Relaxed structures from a DFT study of In on Si's site in SiC (P63mc); 4H polytype, hexagonal (h) Si site

They can include metastable forms, forms that only their symmetry keeps from distorting, and reference structures, such as a clean host or a free molecule. Many lattices were held, and may come from another functional.

A supercell with the defect (36 C, 1 In and 35 Si atoms, charge -1), relaxed in r2SCAN:
72
Lattice="9.228 0 0 4.614 7.9917 0 0 0 10.0714" pbc="T T T"
Si 3.075 0 0.009
Si 6.155 0 0.009
Si 4.615 2.67 0.004
Si 3.083 5.324 0.004
Si 6.147 5.323 0.004
Si 9.229 5.324 0.009
C 1.713 2.764 1.812
C 7.517 2.764 1.812
C 4.615 7.79 1.812
C 3.074 0 1.894
C 6.155 0.001 1.894
C 4.615 2.66 1.889
C 6.156 5.329 1.889
C 9.229 5.324 1.894
C 12.302 5.329 1.89
Si 3.091 1.795 2.506
Si 6.138 1.795 2.506
In 9.229 1.775 2.538
Si 4.615 4.439 2.509
Si 7.666 4.441 2.506
Si 10.791 4.441 2.506
Si 6.143 7.08 2.506
Si 9.229 7.103 2.519
Si 12.315 7.081 2.506
C 3.071 1.779 4.412
C 6.158 1.779 4.412
C 4.615 4.439 4.408
C 7.691 4.432 4.412
C 10.767 4.433 4.412
C 6.147 7.106 4.412
C 9.229 7.103 4.415
C 12.311 7.106 4.412
C 9.229 1.775 4.659
Si 3.072 0.002 5.03
Si 6.158 0.002 5.03
Si 4.615 2.661 5.028
Si 6.155 5.328 5.028
Si 9.229 5.321 5.03
Si 12.303 5.328 5.028
Si 1.541 2.664 5.085
Si 7.689 2.664 5.085
Si 4.615 7.989 5.085
C 3.076 0 6.923
C 6.154 0 6.923
C 4.615 2.662 6.912
C 3.076 5.328 6.912
C 6.154 5.327 6.912
C 9.229 5.326 6.923
C 1.558 2.674 6.964
C 7.672 2.674 6.964
C 4.615 7.969 6.964
Si 1.54 0.887 7.571
Si 4.615 0.889 7.554
Si 7.69 0.887 7.571
Si 3.091 3.559 7.557
Si 6.139 3.559 7.557
Si 9.229 3.552 7.571
Si 4.615 6.199 7.557
Si 7.689 6.214 7.554
Si 10.768 6.214 7.554
C 4.615 0.889 9.449
C 3.096 3.563 9.425
C 6.133 3.562 9.425
C 4.615 6.192 9.425
C 7.69 6.214 9.449
C 10.768 6.214 9.449
C 1.54 0.887 9.458
C 7.69 0.887 9.458
C 9.229 3.552 9.458
Si 1.567 2.679 10.063
Si 7.662 2.679 10.063
Si 4.615 7.958 10.063

A supercell with the defect (128 C, 1 In and 127 Si atoms, charge -1), relaxed in r2SCAN:
256
Lattice="12.304 0 0 6.152 10.6556 0 0 0 20.1428" pbc="T T T"
Si 3.071 0.002 0.005
Si 6.151 0.001 0.002
Si 9.231 0.002 0.005
Si 12.303 5.322 0.005
Si 10.763 7.99 0.003
Si 13.843 7.99 0.002
C 1.723 2.771 1.807
C 10.579 2.775 1.808
C 6.154 10.438 1.808
C 3.073 0.002 1.89
C 6.152 -0.001 1.889
C 9.231 0.002 1.891
C 4.643 2.665 1.884
C 7.661 2.665 1.884
C 6.152 5.328 1.882
C 12.304 5.324 1.89
C 3.092 5.352 1.884
C 9.212 5.352 1.884
C 4.6 7.966 1.884
C 7.703 7.966 1.884
C 10.766 7.992 1.889
C 13.841 7.992 1.889
Si 3.103 1.798 2.505
Si 6.153 1.78 2.515
Si 9.202 1.799 2.505
In 12.303 1.775 2.529
Si 4.618 4.443 2.512
Si 7.688 4.443 2.512
Si 10.736 4.453 2.506
Si 13.874 4.452 2.505
Si 6.153 7.101 2.512
Si 9.225 7.102 2.514
Si 12.305 7.1 2.517
Si 15.384 7.102 2.515
Si 7.686 9.735 2.506
Si 16.924 9.734 2.505
Si 10.763 9.77 2.517
Si 13.846 9.77 2.517
C 3.075 1.782 4.412
C 6.154 1.778 4.414
C 9.232 1.783 4.413
C 4.617 4.442 4.411
C 7.691 4.442 4.411
C 10.765 4.437 4.413
C 13.847 4.437 4.412
C 6.154 7.105 4.411
C 9.229 7.105 4.414
C 12.306 7.105 4.413
C 15.382 7.105 4.414
C 7.687 9.769 4.413
C 10.767 9.77 4.413
C 13.845 9.77 4.413
C 16.925 9.769 4.413
C 12.306 1.777 4.656
Si 3.071 0.004 5.028
Si 6.153 0.001 5.033
Si 9.235 0.004 5.028
Si 4.612 2.665 5.034
Si 7.694 2.665 5.034
Si 3.076 5.326 5.034
Si 6.153 5.329 5.033
Si 9.231 5.326 5.034
Si 12.305 5.322 5.028
Si 4.616 7.995 5.034
Si 7.69 7.995 5.034
Si 10.766 7.992 5.032
Si 13.843 7.992 5.033
Si 1.541 2.666 5.081
Si 10.765 2.666 5.081
Si 6.153 10.653 5.082
C 3.075 0.001 6.924
C 6.152 0.001 6.924
C 9.23 0.001 6.924
C 4.615 2.666 6.928
C 7.689 2.666 6.928
C 3.078 5.328 6.928
C 6.152 5.328 6.925
C 9.226 5.328 6.928
C 12.304 5.326 6.924
C 4.615 7.99 6.928
C 7.689 7.99 6.928
C 10.766 7.992 6.924
C 13.842 7.992 6.924
C 1.557 2.675 6.967
C 10.747 2.675 6.968
C 6.152 10.633 6.968
Si 1.537 0.887 7.566
Si 4.612 0.888 7.552
Si 7.691 0.888 7.552
Si 10.765 0.887 7.566
Si 3.083 3.556 7.572
Si 6.151 3.551 7.554
Si 9.219 3.556 7.572
Si 12.303 3.551 7.566
Si 4.613 6.215 7.554
Si 7.69 6.215 7.554
Si 10.765 6.214 7.552
Si 13.841 6.214 7.552
Si 6.151 8.87 7.572
Si 9.226 8.88 7.552
Si 12.303 8.879 7.551
Si 15.38 8.88 7.552
C 4.612 0.887 9.449
C 7.688 0.887 9.449
C 10.764 6.214 9.449
C 13.84 6.214 9.449
C 9.226 8.878 9.449
C 12.302 8.878 9.447
C 15.378 8.878 9.449
C 1.537 0.885 9.46
C 10.762 0.885 9.46
C 3.08 3.554 9.463
C 6.15 3.55 9.45
C 9.22 3.554 9.463
C 12.302 3.552 9.46
C 4.612 6.214 9.45
C 7.688 6.214 9.45
C 6.15 8.87 9.463
Si 6.151 -0.001 10.07
Si 1.539 2.664 10.076
Si 4.615 2.663 10.075
Si 7.687 2.663 10.076
Si 10.763 2.664 10.076
Si 3.076 5.329 10.075
Si 6.151 5.327 10.071
Si 9.226 5.329 10.076
Si 12.303 5.328 10.074
Si 4.612 7.989 10.076
Si 7.69 7.989 10.076
Si 10.765 7.991 10.07
Si 13.841 7.991 10.07
Si 6.151 10.652 10.076
Si 9.228 10.654 10.074
Si 15.378 10.654 10.074
C 0 -0.001 11.963
C 3.077 -0.001 11.961
C 9.226 -0.001 11.961
C 1.538 2.664 11.963
C 4.615 2.662 11.962
C 7.689 2.662 11.962
C 10.765 2.664 11.963
C 6.152 5.328 11.958
C 9.228 5.329 11.962
C 12.304 5.329 11.961
C 15.379 5.329 11.962
C 7.692 7.991 11.962
C 10.767 7.992 11.958
C 13.841 7.992 11.958
C 16.916 7.991 11.962
C 12.304 10.654 11.958
Si 3.077 1.776 12.591
Si 6.153 1.774 12.59
Si 9.229 1.776 12.592
Si 12.305 1.777 12.592
Si 4.615 4.44 12.589
Si 7.691 4.44 12.589
Si 10.767 4.441 12.592
Si 13.842 4.441 12.591
Si 6.153 7.104 12.589
Si 9.23 7.105 12.59
Si 12.305 7.105 12.591
Si 15.379 7.105 12.59
Si 7.691 9.768 12.592
Si 10.767 9.768 12.591
Si 13.842 9.768 12.591
Si 16.918 9.768 12.592
C 3.078 1.777 14.482
C 6.154 1.775 14.479
C 9.23 1.777 14.482
C 12.306 1.778 14.483
C 4.616 4.442 14.48
C 7.692 4.442 14.48
C 10.769 4.442 14.482
C 13.843 4.442 14.482
C 6.154 7.106 14.48
C 9.232 7.107 14.479
C 12.306 7.106 14.483
C 15.38 7.107 14.479
C 7.692 9.77 14.482
C 10.768 9.769 14.483
C 13.844 9.769 14.483
C 16.92 9.77 14.482
Si 0.001 0.001 15.109
Si 3.077 0.001 15.109
Si 6.153 0 15.109
Si 9.229 0.001 15.109
Si 1.539 2.665 15.109
Si 4.617 2.663 15.103
Si 7.689 2.663 15.103
Si 10.767 2.665 15.109
Si 6.153 5.329 15.104
Si 9.23 5.331 15.103
Si 12.305 5.329 15.109
Si 15.38 5.331 15.103
Si 7.693 7.992 15.103
Si 10.767 7.993 15.109
Si 13.843 7.993 15.109
Si 16.917 7.992 15.103
C 3.076 0 16.993
C 6.152 0 16.994
C 9.228 0 16.993
C 1.54 2.665 16.991
C 4.618 2.662 16.983
C 7.687 2.662 16.983
C 10.765 2.665 16.991
C 6.152 5.328 16.987
C 9.228 5.332 16.983
C 12.304 5.328 16.993
C 15.38 5.332 16.983
C 7.694 7.99 16.983
C 10.767 7.992 16.994
C 13.842 7.992 16.994
C 16.914 7.99 16.983
C 6.152 10.654 16.991
Si 1.537 0.888 17.63
Si 4.613 0.888 17.626
Si 7.69 0.888 17.626
Si 10.766 0.888 17.63
Si 3.084 3.556 17.611
Si 6.151 3.551 17.62
Si 9.219 3.556 17.611
Si 12.303 3.551 17.63
Si 4.613 6.215 17.62
Si 7.69 6.215 17.62
Si 10.765 6.214 17.627
Si 13.842 6.214 17.626
Si 6.151 8.869 17.611
Si 9.226 8.879 17.627
Si 12.303 8.879 17.629
Si 15.38 8.879 17.626
C 1.535 0.887 19.517
C 4.612 0.887 19.518
C 7.688 0.887 19.518
C 10.765 0.887 19.518
C 12.302 3.549 19.517
C 3.095 3.562 19.482
C 6.15 3.552 19.509
C 9.205 3.562 19.482
C 4.613 6.213 19.509
C 7.687 6.213 19.509
C 10.763 6.213 19.518
C 13.841 6.214 19.518
C 6.15 8.854 19.482
C 9.225 8.878 19.518
C 12.302 8.878 19.52
C 15.379 8.878 19.518
Si 1.566 2.68 20.129
Si 4.616 2.668 20.139
Si 7.685 2.668 20.139
Si 10.736 2.681 20.129
Si 3.081 5.327 20.139
Si 6.151 5.327 20.137
Si 9.221 5.328 20.14
Si 4.615 7.985 20.139
Si 7.687 7.985 20.14
Si 6.151 10.62 20.128

A supercell with the defect (36 C, 1 In and 35 Si atoms, charge -1), relaxed in HSE06 with r2SCAN's correction to the forces for the k-mesh:
72
Lattice="9.2062 0 0 4.6031 7.9728 0 0 0 10.0483" pbc="T T T"
Si 4.6 2.662 0.003
Si 3.071 5.31 0.003
Si 6.129 5.31 0.003
Si 9.203 5.31 0.007
Si 7.666 7.972 0.007
Si 10.739 7.972 0.007
C 1.707 2.757 1.806
C 7.499 2.756 1.806
C 4.603 7.773 1.806
C 3.066 0.001 1.888
C 6.14 0.001 1.888
C 4.603 2.653 1.884
C 6.14 5.316 1.884
C 9.206 5.312 1.888
C 12.272 5.316 1.884
Si 3.085 1.793 2.499
Si 6.126 1.793 2.499
In 9.209 1.774 2.53
Si 4.606 4.431 2.502
Si 7.651 4.434 2.499
Si 10.767 4.434 2.499
Si 6.13 7.067 2.499
Si 9.209 7.089 2.512
Si 12.287 7.067 2.499
C 3.069 1.781 4.4
C 6.149 1.781 4.4
C 4.609 4.435 4.396
C 7.678 4.429 4.4
C 10.747 4.429 4.4
C 6.138 7.096 4.4
C 9.212 7.093 4.403
C 12.287 7.096 4.4
C 9.212 1.778 4.646
Si 3.067 0.006 5.016
Si 6.145 0.006 5.016
Si 4.606 2.659 5.014
Si 6.142 5.32 5.013
Si 9.209 5.313 5.016
Si 12.276 5.319 5.013
Si 0.003 0 5.071
Si 1.54 2.662 5.071
Si 7.672 2.662 5.071
C 3.068 0 6.905
C 6.139 0.001 6.905
C 1.554 2.669 6.947
C 4.604 2.656 6.894
C 7.653 2.669 6.947
C 3.068 5.316 6.894
C 6.139 5.316 6.894
C 9.207 5.314 6.905
C 4.604 7.951 6.947
Si 4.601 0.885 7.535
Si 3.081 3.55 7.538
Si 6.121 3.549 7.538
Si 4.601 6.182 7.538
Si 7.668 6.198 7.535
Si 10.74 6.198 7.535
Si 1.533 0.883 7.551
Si 7.669 0.883 7.551
Si 9.204 3.542 7.551
C 1.529 0.88 9.433
C 4.597 0.882 9.425
C 7.665 0.88 9.433
C 6.111 3.55 9.401
C 9.2 3.539 9.434
C 3.082 3.55 9.401
C 4.597 6.173 9.401
C 7.664 6.195 9.425
C 10.735 6.195 9.425
Si 1.559 2.672 10.036
Si 7.64 2.672 10.036
Si 4.6 7.938 10.036

A supercell with the defect (36 C, 1 In and 35 Si atoms, charge -1), relaxed in PBEsol with r2SCAN's correction to the forces for the k-mesh:
72
Lattice="9.2371 0 0 4.6185 7.9995 0 0 0 10.0796" pbc="T T T"
Si 4.615 2.671 0.004
Si 3.081 5.328 0.004
Si 6.149 5.327 0.004
Si 9.233 5.328 0.007
Si 7.692 7.998 0.007
Si 10.775 7.998 0.007
C 1.71 2.764 1.812
C 7.527 2.764 1.812
C 4.619 7.802 1.812
C 3.077 0 1.895
C 6.16 0.001 1.895
C 4.619 2.662 1.89
C 6.161 5.334 1.89
C 9.237 5.33 1.895
C 12.313 5.334 1.89
Si 3.095 1.797 2.508
Si 6.147 1.798 2.508
In 9.24 1.779 2.539
Si 4.621 4.446 2.509
Si 7.678 4.449 2.508
Si 10.802 4.449 2.508
Si 6.152 7.091 2.508
Si 9.24 7.112 2.52
Si 12.328 7.092 2.508
C 3.08 1.787 4.413
C 6.17 1.787 4.413
C 7.704 4.444 4.413
C 10.783 4.444 4.413
C 4.625 4.451 4.409
C 6.159 7.12 4.413
C 9.244 7.117 4.417
C 12.328 7.12 4.413
C 9.243 1.784 4.658
Si 3.077 0.006 5.032
Si 6.166 0.007 5.032
Si 4.622 2.668 5.029
Si 6.163 5.338 5.029
Si 9.24 5.331 5.033
Si 12.317 5.338 5.029
Si 0.003 -0.001 5.086
Si 1.546 2.672 5.086
Si 7.697 2.673 5.086
C 3.079 0 6.927
C 6.16 0 6.927
C 4.619 2.665 6.915
C 3.079 5.334 6.915
C 6.16 5.333 6.915
C 9.238 5.332 6.927
C 1.559 2.677 6.968
C 7.679 2.677 6.968
C 4.619 7.977 6.968
Si 1.538 0.886 7.574
Si 4.617 0.888 7.559
Si 7.695 0.886 7.574
Si 3.092 3.561 7.561
Si 6.141 3.561 7.561
Si 9.235 3.554 7.574
Si 4.617 6.202 7.561
Si 7.694 6.218 7.559
Si 10.776 6.219 7.559
C 3.092 3.562 9.431
C 6.131 3.561 9.431
C 4.612 6.193 9.431
C 1.534 0.883 9.463
C 4.612 0.885 9.455
C 7.69 0.883 9.463
C 9.23 3.551 9.463
C 7.69 6.216 9.455
C 10.771 6.216 9.455
Si 1.563 2.68 10.067
Si 7.667 2.68 10.067
Si 4.615 7.966 10.067
